Relaxed structures: amorphous SiO2/HfO2 with an oxide layer of 75% Ag and 25% Ba

Each slab has the added oxide between SiO2 below and HfO2 above. Learned potentials melted, quenched and relaxed it. DFT then relaxed only its middle, for up to 12 steps.

A slab (Ag6Ba2Hf24O101Si24), relaxed in r2SCAN:
157
Lattice="10.5 0 0 0 10.5 0 0 0 29" pbc="T T F"
O 1.71 0.561 5.343
O 2.025 3.406 5.47
O 2.77 6.049 5.733
O 9.518 6.581 5.723
O 8.828 3.955 5.781
O 4.935 7.755 5.846
O 10.242 9.147 5.816
O 2.35 8.626 5.851
Si 1.447 2 6.064
O 10.325 1.927 6.186
Si 1.227 9.735 6.186
O 7.623 1.511 6.291
Si 3.375 7.465 6.301
Si 2.111 4.739 6.446
O 7.717 8.217 6.397
Si 9.323 7.994 6.505
Si 8.882 2.516 6.558
Si 9.522 5.212 6.565
Si 6.15 8.318 6.817
O 0.576 4.932 6.945
O 5.924 9.937 6.91
Si 6.875 0.625 7.457
O 2.175 1.933 7.521
O 3.033 4.495 7.742
O 1.116 10.161 7.776
O 8.635 5.38 7.933
O 3.365 7.484 7.926
O 9.944 7.774 8.011
O 8.842 2.826 8.156
O 5.944 7.46 8.197
O 8.086 10.448 8.303
O 5.98 1.523 8.45
Si 1.67 0.915 8.673
Si 8.258 4.146 8.908
Si 4.543 7.228 9.016
O 6.67 3.954 9.131
Si 3.386 4.373 9.315
O 0.533 1.724 9.49
O 4.295 3.086 9.507
O 2.854 0.404 9.642
Si 5.826 2.643 9.625
Si 9.715 7.908 9.645
O 4.18 5.774 9.661
Si 8.286 10.484 9.912
O 9.208 3.914 10.244
O 4.634 8.326 10.188
O 9.473 9.434 10.151
O 8.399 7.13 10.272
O 0.62 7.511 10.348
O 2.216 4.01 10.413
O 6.808 10.078 10.405
Si 9.963 2.442 10.484
O 8.782 1.344 10.649
O 6.229 2.232 11.086
Si 5.638 9.241 11.101
Si 3.03 0.152 11.235
O 6.505 5.691 11.586
Si 7.475 6.949 11.647
O 2.105 9.396 11.637
O 4.554 10.289 11.732
O 0.35 2.78 11.813
Si 1.964 3.102 11.767
Si 1.347 7.949 11.754
O 2.671 1.598 11.933
O 6.49 8.236 12.039
Ag 4.437 6.192 12.206
O 2.24 6.692 12.228
Ag 7.612 3.888 12.334
O 8.511 6.79 12.871
O 0.215 8.255 12.877
Ag 5.824 2.02 13.08
O 2.429 3.903 13.082
Si 9.7 7.392 13.795
Hf 1.983 5.654 14.117
O 0.009 6.004 14.222
Ag 9.295 4.239 14.606
O 3.013 7.161 14.733
O 9.15 8.265 14.997
O 5.557 2.197 15.127
Ba 3.046 1.978 15.221
O 8.245 2.546 15.163
Ag 7.28 7.423 15.512
O 2.007 4.512 15.777
O 5.15 9.813 15.917
Si 6.849 2.722 15.966
Hf 3.865 8.265 16.139
O 5.4 6.869 16.206
O 2.329 9.686 16.293
O 6.605 4.191 16.565
Ba 9.03 10.248 16.679
Ag 9.126 5.116 17.21
O 6.956 1.684 17.324
O 0.488 6.332 17.6
O 3.388 6.765 17.609
Hf 5.522 0.11 17.692
O 0.541 1.055 17.698
O 3.735 1.389 17.704
Hf 2.081 5.118 17.697
Hf 5.57 5.521 17.705
O 3.943 4.201 17.846
O 7.392 6.377 17.924
Hf 2.193 10.448 18.127
O 4.088 9.28 18.314
O 6.869 9.367 18.309
O 9.078 3.405 18.725
O 9.332 8.643 18.653
O 1.721 3.572 18.923
O 1.754 8.825 19.234
Hf 0.167 2.262 19.273
Hf 7.369 2.5 19.313
Hf 3.933 2.703 19.259
O 5.826 3.768 19.342
Hf 0.22 7.405 19.259
Hf 7.578 7.736 19.263
Hf 3.554 7.679 19.4
O 5.42 6.727 19.588
O 5.532 1.204 19.665
O 8.967 1.144 19.828
O 2.133 1.193 19.826
O 2.088 6.273 19.791
O 9.089 6.397 19.9
O 0.288 2.348 21.427
O 3.794 2.344 21.433
O 7.294 2.351 21.438
O 0.293 7.594 21.423
O 3.803 7.593 21.428
O 7.309 7.599 21.432
O 0.298 5.066 21.625
O 3.799 5.065 21.629
O 7.298 5.072 21.635
O 0.296 10.32 21.617
O 3.801 10.317 21.62
O 7.299 10.321 21.628
Hf 2.047 0.932 21.906
Hf 5.549 0.936 21.919
Hf 9.047 0.94 21.912
Hf 2.048 6.179 21.91
Hf 5.549 6.184 21.918
Hf 9.051 6.187 21.914
Hf 0.294 3.595 23.017
Hf 3.795 3.594 23.021
Hf 7.296 3.601 23.025
Hf 0.299 8.848 23.007
Hf 3.8 8.846 23.011
Hf 7.304 8.849 23.017
O 2.039 2.299 23.382
O 5.542 2.301 23.395
O 9.047 2.306 23.39
O 2.046 4.742 23.444
O 5.543 4.745 23.449
O 9.048 4.749 23.446
O 2.048 7.551 23.377
O 5.554 7.552 23.387
O 9.059 7.555 23.389
O 2.05 9.993 23.432
O 5.549 9.993 23.441
O 9.052 9.999 23.439

A slab (Ag6Ba2Hf24O101Si24), relaxed in r2SCAN:
157
Lattice="10.5 0 0 0 10.5 0 0 0 29" pbc="T T F"
O 8.546 9.016 5.291
O 9.991 1.163 5.488
O 8.214 6.169 5.521
O 1.482 3.083 5.917
O 9.409 3.753 5.934
Si 9.007 10.452 6.043
O 6.736 4.058 6.117
Si 7.879 7.685 6.055
O 2.165 5.665 6.2
O 6.249 7.796 6.21
O 7.59 0.715 6.26
Si 10.462 2.546 6.277
Si 8.198 4.75 6.364
O 4.088 3.887 6.537
O 3.49 7.952 6.504
Si 2.477 4.132 6.685
O 5.176 10.099 6.726
Si 4.969 8.501 6.948
Si 2.273 7.023 7.098
O 0.841 7.789 7.147
Si 5.566 3.624 7.165
Si 6.334 0.602 7.278
O 9.816 9.944 7.368
O 5.664 2.043 7.478
O 8.616 7.689 7.492
O 10.492 2.224 7.86
Si 10.016 8.405 7.869
O 8.33 4.993 7.981
O 2.137 4.033 8.27
O 4.992 8.235 8.537
O 6.987 0.029 8.643
O 5.89 4.426 8.564
O 2.608 6.528 8.623
Si 7.31 4.896 9.245
Si 0.038 1.61 9.411
Si 2.278 5.139 9.448
O 10.316 8.335 9.41
O 1.523 1.051 9.806
O 9.593 0.327 9.916
O 7.464 6.396 9.974
Si 4.394 8.706 9.988
O 2.957 9.423 10.079
Si 6.88 10.393 10.2
O 10.083 2.885 10.294
O 0.899 5.182 10.304
O 7.683 3.84 10.405
O 3.423 4.718 10.488
O 7.899 9.124 10.487
Si 9.84 9.3 10.611
O 5.432 9.817 10.637
O 5.346 2.993 10.818
Si 2.025 10.485 10.947
O 7.201 1.193 11.046
O 4.45 7.429 10.958
Si 7.855 7.511 11.078
Si 0.36 3.943 11.261
Si 6.871 2.804 11.39
O 0.696 9.626 11.5
Si 4.339 3.995 11.607
O 9.357 7.863 11.609
O 1.516 3.104 11.93
O 2.742 0.574 12.252
O 5.16 5.297 12.262
Si 5.207 6.905 12.292
O 6.769 7.43 12.255
O 10.023 4.657 12.479
O 3.859 3.12 12.849
O 6.935 2.871 12.956
Ba 5.379 0.536 13.314
Hf 2.176 2.191 13.618
Ba 0.459 7.489 13.605
O 4.565 7.627 13.563
Si 10.398 4.314 14.075
O 0.249 2.735 14.243
Ag 5.562 4.117 14.507
O 1.262 5.163 14.466
O 9.2 4.927 14.963
O 2.231 0.701 15.119
O 2.545 8.118 15.129
O 3.048 3.088 15.221
Si 4.063 7.493 15.156
O 10.151 9.131 15.406
O 5.167 1.412 15.476
O 4.012 5.903 15.471
O 5.056 8.381 16.048
Hf 2.464 4.745 16.207
Hf 1.523 9.538 16.227
Ag 10.202 2.071 16.365
Ag 6.591 2.533 16.457
Hf 3.582 1.577 16.65
O 0.527 4.266 16.925
Hf 9.147 5.152 16.985
O 8.726 7.072 17.217
Hf 9.144 9.024 17.224
O 7.293 9.9 17.31
O 3.141 10.174 17.31
O 0.2 0.217 17.429
O 7.562 4.07 17.393
O 0.846 8.15 17.597
O 2.797 3.16 17.722
Hf 5.065 9.359 17.859
O 2.427 5.732 17.959
O 5.17 0.894 18.102
O 3.803 8.045 18.71
Hf 1.225 4.161 18.937
O 9.62 4.534 18.929
Ag 5.147 6.475 19.022
O 8.876 1.789 19.086
Hf 7.259 0.456 19.216
Hf 1.943 7.542 19.175
O 8.993 9.662 19.212
Hf 0.02 0.525 19.41
Hf 7.783 3.752 19.468
Ag 8.56 7.125 19.543
O 6.111 9.384 19.737
Ag 3.68 1.124 19.763
O 1.04 2.267 19.807
O 6.691 5.403 19.815
O 6.481 2.26 19.907
O 1.147 9.343 19.911
O 1.06 5.881 19.958
O 2.468 0.488 21.528
O 7.72 0.491 21.537
O 2.467 3.992 21.53
O 7.717 3.994 21.537
O 2.469 7.491 21.529
O 7.72 7.49 21.536
O 5.193 0.498 21.728
O 10.441 0.496 21.728
O 5.192 3.997 21.728
O 10.439 3.995 21.725
O 5.193 7.497 21.73
O 10.442 7.494 21.727
Hf 1.055 2.246 22.013
Hf 6.307 2.246 22.02
Hf 1.056 5.745 22.013
Hf 6.307 5.746 22.022
Hf 1.057 9.245 22.014
Hf 6.308 9.246 22.021
Hf 3.72 0.494 23.113
Hf 8.972 0.495 23.12
Hf 3.72 3.995 23.114
Hf 8.972 3.995 23.119
Hf 3.72 7.495 23.115
Hf 8.972 7.494 23.119
O 2.425 2.243 23.484
O 4.866 2.245 23.541
O 7.676 2.247 23.493
O 10.118 2.246 23.541
O 2.427 5.747 23.485
O 4.867 5.745 23.542
O 7.677 5.747 23.495
O 10.12 5.744 23.54
O 2.427 9.243 23.486
O 4.867 9.247 23.541
O 7.678 9.242 23.494
O 10.119 9.246 23.54

A slab (Ag6Ba2Hf24O101Si24), relaxed in r2SCAN:
157
Lattice="10.5 0 0 0 10.5 0 0 0 29" pbc="T T F"
O 1.194 2.421 5.335
O 9.444 0.815 5.694
O 1.853 4.984 5.717
O 3.773 2.955 5.76
O 1.628 7.661 5.812
O 3.962 6.274 6.038
O 5.391 8.342 5.968
O 7.312 9.922 5.993
O 5.031 0.62 6.108
Si 2.246 3.444 6.052
O 1.341 10.381 6.113
Si 0.433 1.247 6.156
O 9.752 8.802 6.283
Si 2.404 6.354 6.407
O 6.418 5.698 6.539
Si 8.786 10.09 6.546
Si 0.856 8.887 6.551
Si 5.823 9.786 6.582
Si 4.861 2.137 6.667
O 6.269 3.005 6.679
Si 5.295 6.881 6.682
Si 6.443 4.4 7.531
O 0.125 1.775 7.66
O 2.088 3.343 7.651
O 2.34 6.485 8.036
O 1.108 8.76 8.148
O 4.353 1.982 8.218
O 5.719 9.681 8.211
O 8.699 10.322 8.161
O 5.27 7.155 8.284
O 5.158 4.375 8.527
Si 0.986 2.712 8.64
O 7.704 4.504 8.562
Si 1.553 7.498 9.05
Si 5.941 8.342 9.139
O 0.121 3.906 9.287
Si 4.998 2.958 9.394
O 7.551 8.254 9.389
O 0.273 6.584 9.59
Si 8.449 9.621 9.583
O 1.612 1.863 9.839
O 6.503 2.934 10.104
Si 7.392 4.354 10.21
Si 10.441 5.138 10.299
O 2.394 8.052 10.302
O 9.815 9.321 10.393
O 5.155 8.447 10.508
O 7.578 0.115 10.554
O 3.974 2.654 10.595
O 8.884 4.728 10.786
O 3.024 0.073 11.01
Si 2.725 1.678 10.967
O 6.539 5.151 11.384
Si 2.489 9.128 11.501
O 0.821 4.961 11.617
O 10.319 1.044 11.902
Si 10.156 9.996 11.862
Si 5.272 8.516 12.101
Si 7.448 0.042 12.166
O 1.058 9.192 12.293
O 2.34 2.122 12.476
O 3.674 8.569 12.537
O 6.019 9.874 12.545
O 6.155 7.363 12.711
O 8.739 9.691 12.753
O 7.335 1.494 12.895
Si 6.523 5.785 12.931
Ba 9.941 3.201 13.002
Ag 0.706 6.424 13.087
O 4.844 2.552 13.34
O 7.947 5.68 13.707
Si 3.246 2.538 13.764
O 5.299 5.276 13.846
Si 6.21 1.977 14.009
O 2.696 3.952 14.301
Ag 3.367 9.686 14.495
O 10.431 7.313 14.843
O 7.012 3.032 14.919
O 5.762 0.747 14.983
O 3.122 1.445 14.961
Hf 4.074 5.12 15.402
O 9.531 4.074 15.462
Hf 8.963 6.066 15.469
O 2.691 6.47 15.765
O 1.829 9.439 16
Ba 7.964 10.044 16.013
O 7.79 7.53 16.099
Ag 1.172 3.4 16.273
Hf 1.17 7.552 16.359
Hf 4.54 1.545 16.478
Hf 8.088 3.223 16.649
O 4.077 3.438 16.601
O 5.282 5.878 16.808
O 9.384 1.733 16.904
O 0.003 6.082 17.228
O 6.434 1.853 17.292
O 8.043 5.212 17.339
O 5.893 8.869 17.452
O 10.423 8.986 17.52
Hf 6.634 7.002 17.688
O 3.726 0.315 17.793
Hf 1.704 10.217 17.818
O 1.379 1.76 17.907
O 2.689 8.557 18.518
Ag 4.457 4.816 18.668
O 8.331 3.091 18.791
Hf 10.042 1.884 18.871
O 8.398 0.253 19.015
Hf 9.585 5.563 18.967
O 8.247 7.272 18.996
Hf 4.621 9.078 18.962
Hf 6.824 1.787 19.245
Hf 9.382 8.947 19.219
Ag 3.087 2.395 19.348
O 0.178 3.797 19.525
O 5.439 7.277 19.49
O 0.421 0.029 19.587
O 5.62 0.18 19.689
O 5.674 3.34 19.68
Ag 2.655 6.61 19.665
O 0.195 7.133 19.667
O 4.211 1.899 21.268
O 9.461 1.9 21.267
O 4.21 5.402 21.267
O 9.46 5.402 21.265
O 4.21 8.9 21.266
O 9.46 8.903 21.265
O 1.489 1.893 21.463
O 6.739 1.895 21.463
O 1.488 5.392 21.462
O 6.739 5.393 21.465
O 1.488 8.893 21.462
O 6.738 8.893 21.462
Hf 0.376 7.144 21.749
Hf 0.375 0.143 21.751
Hf 5.625 0.143 21.75
Hf 0.376 3.643 21.751
Hf 5.626 3.645 21.752
Hf 5.626 7.144 21.751
Hf 2.961 1.892 22.853
Hf 8.212 1.894 22.852
Hf 2.961 5.393 22.852
Hf 8.212 5.394 22.851
Hf 2.962 8.892 22.851
Hf 8.212 8.893 22.851
O 4.257 0.145 23.223
O 9.507 0.148 23.224
O 4.256 3.647 23.224
O 9.507 3.649 23.221
O 4.257 7.148 23.224
O 9.507 7.148 23.221
O 1.816 0.142 23.277
O 7.066 0.143 23.275
O 1.815 3.642 23.277
O 7.066 3.643 23.279
O 1.816 7.142 23.275
O 7.067 7.143 23.276

A slab (Ag6Ba2Hf24O101Si24), relaxed in r2SCAN:
157
Lattice="10.5 0 0 0 10.5 0 0 0 29" pbc="T T F"
O 4.05 3.231 5.36
O 6.595 4.036 5.433
O 1.349 4.02 5.613
O 7.47 6.649 5.623
O 6.12 1.372 5.77
O 3.249 5.728 5.843
O 5.039 7.69 5.778
Si 5.555 2.891 5.945
O 9.084 4.483 6.031
O 6.96 9.418 5.98
Si 2.902 4.169 6.093
Si 7.578 5.099 6.197
Si 6.583 7.89 6.259
O 8.576 0.774 6.451
Si 0.034 3.964 6.597
Si 3.808 7.034 6.607
Si 7.029 0.372 6.706
O 2.605 8.134 6.717
O 0.534 10.145 6.949
O 0.008 2.388 6.985
Si 9.966 0.881 7.261
O 5.448 2.96 7.551
Si 1.488 8.949 7.603
O 2.979 3.756 7.684
O 6.995 5.216 7.732
O 0.316 5.029 7.789
O 6.71 7.757 7.884
O 4.504 6.445 7.981
O 0.514 7.755 8.159
O 6.599 0.377 8.33
Si 4.164 3.02 8.508
Si 6.077 6.374 8.451
O 2.411 9.719 8.688
O 9.461 0.794 8.791
Si 0.559 6.25 8.799
O 3.743 1.508 8.917
O 2.218 6.065 9.189
Si 7.916 0.518 9.417
Si 2.808 0.434 9.746
O 4.199 4.115 9.754
Si 3.718 5.741 9.874
O 5.628 6.196 9.969
O 1.483 1.35 10.145
O 10.167 6.088 10.139
O 7.664 1.945 10.177
O 7.836 9.795 10.425
Ag 5.612 9.896 10.957
O 3.516 10.31 11.011
O 0.838 3.864 11.15
O 8.747 4.083 11.168
Si 0.976 2.241 11.396
Si 10.124 4.964 11.385
O 3.554 6.244 11.38
Si 8.476 2.511 11.452
Ag 5.861 4.274 11.459
O 9.921 1.797 11.764
Ag 2.317 7.842 12.004
Ba 9.057 8.368 12.197
Ag 5.223 7.418 12.315
O 2.062 2.03 12.587
O 7.468 2.326 12.704
O 4.825 1.638 12.84
O 10.033 5.758 12.752
O 0.879 9.06 13.021
O 6.419 5.427 13.232
O 6.601 8.896 13.164
Si 3.299 1.418 13.465
Si 6.2 1.992 13.671
O 2.974 10.407 13.95
Si 1.639 9.56 14.338
Si 5.687 4.877 14.548
O 6.623 0.734 14.576
Si 6.835 9.608 14.577
O 6.048 3.257 14.663
O 4.063 5.084 14.686
O 3.375 2.32 14.799
Ag 4.461 7.427 15.008
O 8.401 9.325 14.964
Ba 8.949 5.256 15.143
O 2.24 8.2 15.154
O 0.651 10.295 15.398
Hf 2.623 3.908 15.577
O 6.393 5.628 15.793
O 5.846 9.096 15.762
O 0.911 2.949 15.904
O 1.334 5.638 15.944
Si 1.421 7.273 16.197
O 10.377 7.731 16.224
Hf 9.649 9.622 16.506
Ag 6.41 1.874 17.18
O 7.664 10.365 17.426
O 2.635 0.604 17.484
O 7.99 4.255 17.459
Hf 1.206 1.939 17.619
O 2.676 3.787 17.599
O 5.281 3.754 17.643
O 4.963 7.172 17.592
O 2.116 7.173 17.675
O 7.602 7.307 17.652
Hf 6.25 8.809 17.704
O 10.04 0.851 17.786
Hf 6.228 5.472 17.872
Hf 1.195 5.218 18.185
O 0.181 3.489 18.615
O 9.777 8.994 18.566
O 9.992 5.884 18.883
O 4.792 9.225 18.988
Hf 8.648 0.245 19.173
Hf 3.486 0.301 19.236
Hf 4.011 3.563 19.236
Hf 8.808 3.945 19.167
Hf 3.612 7.376 19.176
O 4.865 1.779 19.335
Hf 8.784 7.407 19.25
O 4.775 5.514 19.422
O 2.254 2.068 19.643
O 7.958 2.106 19.604
O 2.273 5.598 19.721
O 7.526 5.568 19.69
O 7.458 9.074 19.699
O 2.406 9.02 19.765
O 8.744 0.318 21.348
O 3.491 7.311 21.349
O 8.74 7.313 21.344
O 3.496 0.317 21.355
O 3.493 3.813 21.356
O 8.743 3.815 21.35
O 0.966 0.316 21.549
O 6.213 0.312 21.546
O 0.963 3.814 21.55
O 6.212 3.812 21.548
O 0.96 7.314 21.538
O 6.211 7.313 21.538
Hf 2.08 2.066 21.84
Hf 7.328 2.063 21.833
Hf 2.077 5.566 21.833
Hf 7.327 5.563 21.827
Hf 2.077 9.063 21.831
Hf 7.327 9.063 21.825
Hf 4.741 0.31 22.94
Hf 9.99 0.313 22.936
Hf 4.741 3.812 22.941
Hf 9.988 3.814 22.939
Hf 4.74 7.311 22.933
Hf 9.988 7.313 22.93
O 3.442 2.066 23.319
O 8.691 2.066 23.31
O 3.441 5.566 23.311
O 8.69 5.569 23.306
O 3.443 9.062 23.305
O 8.692 9.065 23.301
O 0.634 2.064 23.363
O 5.885 2.06 23.359
O 0.632 5.566 23.357
O 5.885 5.564 23.355
O 0.634 9.061 23.355
O 5.886 9.059 23.355

A slab (Ag6Ba2Hf24O101Si24), relaxed in r2SCAN:
157
Lattice="10.5 0 0 0 10.5 0 0 0 29" pbc="T T F"
O 5.556 5.339 5.401
O 2.915 6.08 5.428
O 3.831 10.454 5.441
O 4.749 7.971 5.522
O 6.627 9.704 5.544
O 1.243 9.675 5.675
Si 4.431 6.442 5.907
O 9.223 9.119 5.943
O 7.293 3.114 5.953
Si 5.069 9.499 5.98
O 1.045 4.351 6.062
O 0.517 7.113 6.06
Si 2.395 0.167 6.239
O 1.891 1.73 6.293
Si 1.555 5.878 6.317
O 9.864 2.401 6.365
Si 6.113 4.17 6.399
Si 0.204 8.68 6.452
Si 7.862 9.688 6.621
Si 0.844 2.901 6.798
Si 8.362 2.306 6.931
O 4.822 3.277 6.872
O 8.015 0.734 7.11
O 4.457 6.346 7.521
O 5.171 9.845 7.579
O 6.718 4.893 7.738
O 2.683 10.059 7.725
O 7.599 8.615 7.836
O 1.917 5.953 7.899
O 0.293 8.938 8.059
O 8.348 3.036 8.401
O 0.941 3.118 8.412
Si 4.509 2.993 8.451
Si 3.371 5.82 8.583
Si 4.021 10.445 8.561
O 3.85 1.557 8.65
Si 7.117 3.914 8.982
O 3.652 4.265 9.001
O 5.88 2.936 9.304
Si 7.613 8.5 9.409
Si 10.457 8.376 9.592
O 8.973 7.648 9.682
O 9.735 1.398 9.807
Si 0.494 2.44 9.86
O 6.276 7.797 9.936
O 4.316 9.759 9.94
O 3.813 6.65 9.958
O 7.74 10.008 9.989
O 1.048 7.425 10.24
O 7.556 4.658 10.348
O 1.79 1.586 10.436
Ag 0.429 5.486 10.511
O 10.244 9.612 10.646
Si 9.041 0.216 10.682
Si 5.092 7.175 10.83
O 0.106 3.558 10.924
Si 3.857 9.697 11.459
O 2.217 9.628 11.575
O 5.802 6.04 11.717
Si 2.159 0.8 11.786
Si 7.305 5.363 11.807
O 4.535 8.312 11.937
O 3.828 0.726 12.088
O 8.565 0.61 12.153
O 8.559 6.208 12.305
Ag 9.344 2.808 12.576
O 1.174 1.207 12.946
Ba 1.529 7.503 12.935
Ag 8.857 8.284 12.887
O 6.999 4.228 12.994
Ag 7.1 10.321 13.474
O 0.108 9.482 14.059
Si 0.336 0.579 14.239
O 3.651 6.659 14.268
Si 6.317 4.652 14.416
O 9.685 1.647 14.552
O 4.81 4.112 14.76
O 6.466 6.258 14.753
O 5.858 9.255 14.86
O 1.959 3.63 15.052
Ba 9.749 4.162 15.272
O 1.549 0.718 15.409
Hf 5.095 7.552 15.412
Hf 3.056 5.243 15.534
O 7.132 3.855 15.631
O 1.211 6.318 15.563
Ag 1.772 9.111 15.924
Hf 2.049 2.292 16.455
Ag 7.244 9.925 16.464
O 3.405 7.781 16.66
O 4.095 2.392 16.889
O 4.573 5.479 16.913
Hf 5.646 3.837 16.968
O 0.146 2.427 17.159
O 5.912 7.735 17.417
O 2.121 4.745 17.527
Hf 1.04 6.677 17.481
O 9.897 5.513 17.592
O 0.148 8.482 17.609
O 6.249 2.244 18.119
O 6.964 5.193 18.292
O 8.222 10.248 18.417
Hf 4.028 8.17 18.513
O 3.664 10.08 18.463
O 2.232 1.952 18.607
Si 6.593 6.769 18.562
Hf 4.247 1.518 18.776
Hf 0.266 2.054 19.028
O 8.065 7.269 19.036
O 2.608 6.791 19.05
Hf 9.568 8.828 19.169
Hf 7.475 1.373 19.305
O 8.775 3.038 19.274
Hf 9.042 5.253 19.277
Hf 2.645 4.755 19.442
O 4.266 3.589 19.509
O 10.496 0.117 19.718
O 0.653 3.938 19.746
O 5.442 7.059 19.69
O 5.734 0.426 19.784
O 10.415 6.934 19.756
O 1.764 1.849 21.363
O 7.014 1.849 21.361
O 1.766 5.349 21.365
O 7.015 5.351 21.363
O 1.768 8.844 21.368
O 7.016 8.847 21.364
O 9.737 1.848 21.555
O 4.488 1.857 21.557
O 4.486 5.36 21.559
O 9.738 5.352 21.559
O 9.739 8.849 21.558
O 4.488 8.855 21.558
Hf 0.354 0.1 21.846
Hf 5.603 0.105 21.845
Hf 0.353 3.6 21.846
Hf 5.603 3.608 21.845
Hf 5.605 7.106 21.847
Hf 0.357 7.101 21.85
Hf 8.265 1.848 22.945
Hf 3.017 1.855 22.947
Hf 8.268 5.35 22.948
Hf 8.269 8.849 22.948
Hf 3.017 5.356 22.951
Hf 3.02 8.853 22.952
O 1.722 0.105 23.32
O 6.97 0.103 23.32
O 1.721 3.606 23.321
O 6.971 3.604 23.319
O 1.726 7.1 23.326
O 6.976 7.101 23.321
O 4.163 0.107 23.369
O 9.413 0.099 23.37
O 4.164 3.607 23.371
O 9.413 3.598 23.369
O 4.169 7.108 23.378
O 9.418 7.101 23.376

A slab (Ag6Ba2Hf24O101Si24), relaxed in r2SCAN:
157
Lattice="10.5 0 0 0 10.5 0 0 0 28" pbc="T T F"
O 7.792 6.409 5.022
O 9.318 0.576 5.135
O 5.131 6.697 5.13
O 4.4 3.028 5.212
O 6.5 4.325 5.175
O 0.735 9.336 5.159
O 9.634 3.344 5.306
O 1.735 3.892 5.397
O 2.828 7.731 5.419
O 7.236 1.981 5.46
O 10.344 5.91 5.513
Si 6.416 5.857 5.596
Si 8.843 1.992 5.795
Si 5.953 2.95 5.777
O 9.013 8.357 5.775
Si 0.259 4.372 5.916
Si 9.833 9.723 5.872
Si 9.035 6.769 5.977
Si 2.049 9.017 6.017
Si 3.193 3.701 6.125
O 2.794 10.474 6.124
Si 3.943 6.858 6.232
O 3.531 5.275 6.606
O 3.059 2.506 7.247
O 6.294 5.914 7.226
O 9.304 1.963 7.364
O 5.747 2.725 7.366
Si 2.815 0.906 7.477
O 0.318 4.396 7.543
O 8.743 6.346 7.55
O 4.352 7.884 7.469
O 1.593 8.544 7.499
O 9.842 10.011 7.472
Si 10.226 0.905 8.199
O 1.346 0.961 8.168
Si 7.461 5.685 8.328
O 3.918 0.04 8.362
O 7.516 4.09 8.645
Si 4.27 8.943 8.708
Si 6.302 3.025 8.833
O 1.487 6.393 8.955
Si 1.562 8.002 9.007
Si 0.722 4.908 9.055
O 5.723 8.877 9.397
O 6.78 1.674 9.59
O 3.015 8.452 9.65
O 5.105 3.646 9.746
O 7.085 6.444 9.664
O 0.329 8.731 9.734
O 9.864 1.147 9.761
O 1.662 3.908 9.824
O 9.895 5.309 9.98
O 8.245 8.982 10.48
Si 6.627 8.972 10.755
Si 9.797 8.775 11.006
Si 6.672 1.302 11.182
Ba 2.302 1.87 11.213
Ag 2.51 5.848 11.215
Si 6.862 6.239 11.233
Si 9.627 1.097 11.381
Si 5.083 3.776 11.387
O 6.046 10.335 11.411
Si 9.776 5.794 11.539
O 5.801 5.167 11.722
O 10.142 7.371 11.721
O 6.302 7.687 11.696
O 8.116 1.254 11.823
O 10.226 10.137 11.804
O 5.822 2.433 11.925
O 3.657 3.771 12.036
O 8.203 5.732 11.954
O 10.372 2.31 12.099
O 0.151 4.893 12.514
O 3.352 6.314 13.174
Si 0.175 3.452 13.355
O 1.718 3.025 13.527
O 8.161 8.59 13.73
Ag 2.453 8.028 13.927
Hf 3.2 4.567 14.06
O 9.52 3.504 14.448
Ba 6.582 6.554 14.411
O 5.012 4.274 14.79
Ag 9.842 8.113 14.845
Ag 8.09 10.384 14.915
O 1.995 9.77 14.968
Ag 0.279 0.529 15.233
O 1.742 4.903 15.306
O 7.275 5.038 16.375
O 9.181 1.408 16.487
Hf 8.888 3.586 16.46
O 7.051 2.624 16.621
O 6.968 7.625 16.642
O 0.649 7.808 16.561
O 3.853 7.821 16.62
O 3.615 2.676 16.694
Hf 5.489 3.945 16.829
O 0.339 3.126 16.902
O 3.815 5.183 16.878
Hf 2.237 9.166 16.855
Hf 2.087 4.05 17.066
O 6.763 10.429 17.15
Hf 5.535 8.948 17.152
Ag 9.231 9.336 17.163
O 4.015 10.286 17.343
O 9.388 5.433 17.604
O 1.627 0.334 17.842
Hf 7.493 6.338 18.069
Hf 7.437 1.413 18.25
Hf 0.048 1.54 18.259
Hf 3.571 1.471 18.277
Hf 3.773 6.545 18.297
Hf 0.252 6.784 18.261
O 5.686 5.394 18.389
O 1.861 5.517 18.417
O 5.421 2.44 18.65
O 8.874 2.917 18.659
O 2.085 8.034 18.709
O 9.055 0.303 18.809
O 1.986 2.699 18.8
O 8.96 7.71 18.775
O 5.389 8.005 18.81
O 0.225 1.535 20.406
O 3.722 1.536 20.406
O 7.223 1.537 20.408
O 0.225 6.787 20.398
O 3.726 6.788 20.398
O 7.227 6.788 20.4
O 0.225 4.062 20.596
O 3.722 4.062 20.593
O 7.224 4.064 20.596
O 0.225 9.314 20.596
O 3.73 9.315 20.595
O 7.228 9.316 20.592
Hf 1.973 2.945 20.888
Hf 5.473 2.948 20.885
Hf 8.973 2.947 20.887
Hf 1.977 8.199 20.879
Hf 5.478 8.199 20.879
Hf 8.975 8.199 20.882
Hf 0.225 0.282 21.99
Hf 3.728 0.283 21.989
Hf 7.227 0.283 21.989
Hf 0.226 5.535 21.983
Hf 3.724 5.535 21.981
Hf 7.225 5.536 21.983
O 1.973 1.575 22.364
O 5.47 1.58 22.362
O 8.977 1.578 22.362
O 1.975 4.386 22.413
O 5.473 4.39 22.407
O 8.974 4.388 22.411
O 1.974 6.828 22.351
O 5.475 6.831 22.353
O 8.978 6.829 22.355
O 1.978 9.633 22.409
O 5.48 9.636 22.411
O 8.973 9.634 22.414
